Trigonal Na2RuCl6 from first principles

This crystal was built from Ag2RuBr6 (R-3; itself a constructed crystal) by replacing Ag by Na, then replacing Br by Cl.

We optimised the atoms and lattice with plane-wave rVV10 in our DFT code, keeping the symmetry.

Computing times, on virtual CPUs of a shared AMD EPYC server
Method | k-points | One run
rVV10 (our DFT code) | 5×5×5 | 47 s on 1 CPU
r2SCAN+rVV10 (our DFT code) | 5×5×5 | 32 s on 2 CPUs
OFR2 (VASP) | 5×5×5 | not given
HISS (our DFT code) | 3×3×3 | 37 s on 2 CPUs
PBEsol+DMFT (w2dynamics) | 6×6×6 | not given
One run is the wall time to compute the 9-atom cell from scratch, at fixed geometry with those k-points, plus any analysis of its bands, orbitals and charges, which differs between methods. DMFT's k-points and times are for primitive cells, which can have fewer atoms, and one run covers its bands and all the iterations of its loop.

rVV10 often misses the gap of magnetic compounds like this one. Bulk Na2RuCl6 was computed with parallel spins. At its relaxed geometry under rVV10, the lower of two antiparallel starts ends about 20 meV per magnetic atom higher, and no other order was tried. The geometry comes from the rVV10 functional, which tends to make lattice constants too large, by up to about 3%. A review of the runs doubts the band gap from r2SCAN+rVV10 (our DFT code), as the run may have ended in a false, metastable or unconverged electronic or spin state.

The crystal is trigonal (R-3). Its primitive cell in POSCAR format:
Na2RuCl6
1.0
3.3463 1.932 5.3879
-3.3463 1.932 5.3879
0 -3.864 5.3879
Cl Ru Na
6 1 2
Direct
0.227 0.6534 0.8665
0.773 0.3466 0.1335
0.6534 0.8665 0.227
0.3466 0.1335 0.773
0.8665 0.227 0.6534
0.1335 0.773 0.3466
0 0 0
0.6989 0.6989 0.6989
0.3011 0.3011 0.3011

Na has 6 Cl at 2.77 to 2.88 Å; Ru has 6 Cl at 2.37 Å.

At 0 K, rVV10 finds no imaginary vibration at the zone centre, though r2SCAN+rVV10 in our DFT code finds it unstable, with imaginary vibration at the zone centre (down to 395i cm⁻¹).

Property | rVV10
Formation energy (eV/atom) | −1.299
Spin moment per atom (μB) | 0.22
Volume per atom (Å³) | 23.22
Bulk modulus (GPa) | 20
Shear modulus (GPa) | 9
Highest TO phonon at Γ (cm⁻¹) | 310

It has no band gap in rVV10. The hybrid HSE06 in our DFT code has no result, as its electronic state failed the program's own checks. The hybrid HSE06 in the program VASP has no result, as it failed a test of convergence. Dynamical mean-field theory (PBEsol+DMFT in w2dynamics; U = 4.8 eV and J = 0.62 eV on Ru d; a static U of 4 eV on Cl p) describes the paramagnet at 600 K. Such results depend on U and J, and a gap is typically 0.6 eV off. The paramagnet is an insulator, whose states are 71% Ru d just below the gap and 80% just above. It has a gap of about 0.5 eV and unscreened d moments of up to 1.8 μB.